Relaxed structures: MgAu2O4

One point defect at a time was put into MgAu2O4: Au-on-Mg antisite; Au vacancy. The perfect cell has 28 atoms. Its lattice was held, and the atoms relaxed.

MgAu2O4 (C2/c), relaxed in HSE06:
{"group": "C2/c", "cell": {"a": 8.055, "b": 10.255, "c": 5.695, "beta": 135.0}, "sites": [["Au", "4a", 0, 0, 0], ["Au", "4d", 0.25, 0.25, 0.5], ["Mg", "4e", 0, 0.3749, 0.75], ["O", "8f", 0.1887, 0.1615, 0.7434], ["O", "8f", 0.1954, 0.4115, 0.6341]]}

A neutral Au-on-Mg antisite in MgAu2O4 (C2/c), 28-atom cell, spin-polarized, relaxed in HSE06:
{"group": "C2", "cell": {"a": 8.055, "b": 10.255, "c": 8.055, "beta": 90.0}, "sites": [["Au", "2b", 0, 0.4977, 0.5], ["Au", "4c", 0.1186, 0.8732, 0.3729], ["Au", "4c", 0.1257, 0.3826, 0.8737], ["Au", "4c", 0.1264, 0.1265, 0.6262], ["Au", "4c", 0.1274, 0.6319, 0.1192], ["Mg", "2a", 0, 0.9675, 0], ["Mg", "4c", 0.2453, 0.2202, 0.2472], ["O", "4c", 0.002, 0.7176, 0.7057], ["O", "4c", 0.008, 0.2212, 0.8048], ["O", "4c", 0.053, 0.9695, 0.7509], ["O", "4c", 0.062, 0.4703, 0.2388], ["O", "4c", 0.1901, 0.7961, 0.0025], ["O", "4c", 0.2084, 0.2787, 0.4996], ["O", "4c", 0.2378, 0.0341, 0.4388], ["O", "4c", 0.2499, 0.5454, 0.9342]]}

A neutral Au-on-Mg antisite in MgAu2O4 (C2/c), 28-atom cell, spin-polarized, relaxed in PBEsol (doubtful: it relaxed to a cell whose proportions differ from the given one's by over 8%):
{"group": "C2", "cell": {"a": 8.047, "b": 10.136, "c": 8.047, "beta": 90.0}, "sites": [["Au", "2b", 0, 0.4959, 0.5], ["Au", "4c", 0.1186, 0.8727, 0.373], ["Au", "4c", 0.1261, 0.3815, 0.874], ["Au", "4c", 0.1266, 0.1257, 0.626], ["Au", "4c", 0.1273, 0.6305, 0.1193], ["Mg", "2a", 0, 0.9785, 0], ["Mg", "4c", 0.2462, 0.2302, 0.2461], ["O", "4c", 0.0029, 0.7125, 0.6996], ["O", "4c", 0.0069, 0.2153, 0.812], ["O", "4c", 0.0617, 0.9633, 0.7511], ["O", "4c", 0.0665, 0.4648, 0.2424], ["O", "4c", 0.1861, 0.7985, 0], ["O", "4c", 0.2019, 0.2833, 0.4985], ["O", "4c", 0.2409, 0.0367, 0.4351], ["O", "4c", 0.2476, 0.0478, 0.0696]]}

A neutral Au-on-Mg antisite in MgAu2O4 (C2/c), 28-atom cell, spin-polarized, relaxed in r2SCAN:
{"group": "C2", "cell": {"a": 8.056, "b": 10.206, "c": 8.056, "beta": 90.0}, "sites": [["Au", "2b", 0, 0.4961, 0.5], ["Au", "4c", 0.1179, 0.8731, 0.3727], ["Au", "4c", 0.1261, 0.3822, 0.874], ["Au", "4c", 0.1266, 0.1265, 0.6258], ["Au", "4c", 0.1277, 0.6312, 0.119], ["Mg", "2a", 0, 0.9727, 0], ["Mg", "4c", 0.2456, 0.2241, 0.2462], ["O", "4c", 0.0035, 0.7139, 0.7015], ["O", "4c", 0.007, 0.2175, 0.8101], ["O", "4c", 0.0596, 0.9658, 0.7518], ["O", "4c", 0.0666, 0.4663, 0.2405], ["O", "4c", 0.1866, 0.7982, 0.9999], ["O", "4c", 0.2043, 0.2823, 0.4976], ["O", "4c", 0.2388, 0.0369, 0.434], ["O", "4c", 0.247, 0.0475, 0.0692]]}

A neutral Au-on-Mg antisite in MgAu2O4 (C2/c), 28-atom cell, spin-polarized, relaxed in r2SCAN+D4:
{"group": "C2", "cell": {"a": 8.031, "b": 10.166, "c": 8.031, "beta": 90.0}, "sites": [["Au", "2b", 0, 0.4959, 0.5], ["Au", "4c", 0.1178, 0.8729, 0.3725], ["Au", "4c", 0.1261, 0.382, 0.8741], ["Au", "4c", 0.1267, 0.1263, 0.6257], ["Au", "4c", 0.1279, 0.6309, 0.1188], ["Mg", "2a", 0, 0.9751, 0], ["Mg", "4c", 0.2456, 0.2264, 0.246], ["O", "4c", 0.0037, 0.7129, 0.7006], ["O", "4c", 0.0069, 0.2164, 0.8117], ["O", "4c", 0.0614, 0.9646, 0.752], ["O", "4c", 0.0681, 0.4651, 0.2403], ["O", "4c", 0.1857, 0.7986, 0.9996], ["O", "4c", 0.2032, 0.2831, 0.4974], ["O", "4c", 0.2388, 0.0374, 0.4329], ["O", "4c", 0.2465, 0.0479, 0.0701]]}

A neutral Au vacancy in MgAu2O4 (C2/c), 28-atom cell, spin-polarized, relaxed in HSE06:
27
Lattice="2.8477 2.8477 -5.1273 2.8477 2.8477 5.1273 5.6954 -5.6954 0" pbc="T T T"
Mg 2.949 2.858 -4.609
O 1.988 1.932 -2.89
O 3.982 3.95 -2.929
O 6.793 -1.17 -2.285
O 4.577 1.195 -2.198
Au 7.119 -2.848 -1.282
Au 4.314 2.917 -1.235
O 3.966 -1.195 -0.365
O 7.385 1.083 -0.383
O 9.855 -1.07 -0.325
O 1.75 1.17 -0.279
O 6.555 -1.932 0.327
Mg 5.702 -0.018 0.265
O 4.561 -3.95 0.366
O 4.616 1.877 0.44
O 6.809 3.834 0.433
Au 8.518 1.307 1.237
Au 2.848 -1.424 1.282
Au 2.873 1.54 1.327
Mg 5.594 -2.858 2.046
O 4.582 -0.986 2.131
O 6.775 0.971 2.124
Mg 5.689 2.866 2.299
O 7.231 -1.778 2.889
O 4.006 1.765 2.947
Au 7.077 -0.069 3.799
Au 4.272 0 3.845

A neutral Au vacancy in MgAu2O4 (C2/c), 28-atom cell, spin-polarized, relaxed in PBEsol (doubtful: it relaxed to a cell whose proportions differ from the given one's by over 8%):
27
Lattice="2.8451 2.8451 -5.0682 2.8451 2.8451 5.0682 5.6902 -5.6902 0" pbc="T T T"
Mg 2.888 2.837 -4.649
O 1.997 1.936 -2.918
O 3.951 3.932 -2.926
O 6.763 -1.137 -2.218
O 4.565 1.199 -2.155
Au 7.113 -2.845 -1.267
Au 4.301 2.952 -1.207
O 3.97 -1.199 -0.379
O 7.401 1.054 -0.417
O 9.792 -1.04 -0.319
O 1.773 1.137 -0.316
Mg 5.719 -0.038 0.308
O 4.585 -3.932 0.392
O 6.538 -1.936 0.383
O 4.637 1.897 0.469
O 6.777 3.816 0.452
Au 8.517 1.308 1.221
Au 2.845 -1.423 1.267
Au 2.864 1.537 1.313
Mg 5.647 -2.837 2.114
O 4.604 -0.971 2.082
O 6.744 0.948 2.065
Mg 5.662 2.883 2.226
O 7.279 -1.805 2.853
O 3.979 1.791 2.951
Au 7.079 -0.107 3.741
Au 4.268 0 3.801

A neutral Au vacancy in MgAu2O4 (C2/c), 28-atom cell, spin-polarized, relaxed in r2SCAN:
27
Lattice="2.8482 2.8482 -5.103 2.8482 2.8482 5.103 5.6965 -5.6965 0" pbc="T T T"
Mg 2.933 2.851 -4.644
O 1.98 1.93 -2.92
O 3.95 3.945 -2.931
O 6.776 -1.135 -2.243
O 4.564 1.191 -2.17
Au 7.121 -2.848 -1.276
Au 4.307 2.937 -1.211
O 3.98 -1.191 -0.381
O 7.406 1.047 -0.421
O 9.827 -1.04 -0.322
O 1.769 1.135 -0.308
Mg 5.718 -0.026 0.285
O 4.595 -3.945 0.379
O 6.565 -1.93 0.369
O 4.642 1.885 0.47
O 6.783 3.822 0.454
Au 8.526 1.306 1.223
Au 2.848 -1.424 1.276
Au 2.867 1.542 1.328
Mg 5.612 -2.851 2.093
O 4.61 -0.974 2.097
O 6.751 0.964 2.082
Mg 5.675 2.874 2.266
O 7.263 -1.809 2.873
O 3.987 1.802 2.972
Au 7.086 -0.089 3.763
Au 4.272 0 3.827

A neutral Au vacancy in MgAu2O4 (C2/c), 28-atom cell, spin-polarized, relaxed in r2SCAN+D4:
27
Lattice="2.8392 2.8392 -5.0828 2.8392 2.8392 5.0828 5.6785 -5.6785 0" pbc="T T T"
Mg 2.924 2.84 -4.642
O 9.608 -1.748 -2.92
O 1.968 1.923 -2.916
O 6.746 -1.123 -2.227
O 4.557 1.178 -2.15
Au 7.098 -2.839 -1.271
Au 4.291 2.929 -1.201
O 3.96 -1.178 -0.391
O 7.392 1.033 -0.433
O 9.782 -1.028 -0.321
O 1.772 1.123 -0.314
Mg 5.698 -0.025 0.265
O 4.589 -3.931 0.379
O 6.549 -1.923 0.374
O 4.632 1.88 0.476
O 6.755 3.806 0.459
Au 8.501 1.299 1.215
Au 2.839 -1.42 1.271
Au 2.856 1.54 1.327
Mg 5.594 -2.84 2.101
O 4.602 -0.967 2.083
O 6.725 0.959 2.065
Mg 5.659 2.865 2.277
O 7.253 -1.811 2.862
O 3.965 1.807 2.975
Au 7.066 -0.089 3.743
Au 4.259 0 3.812
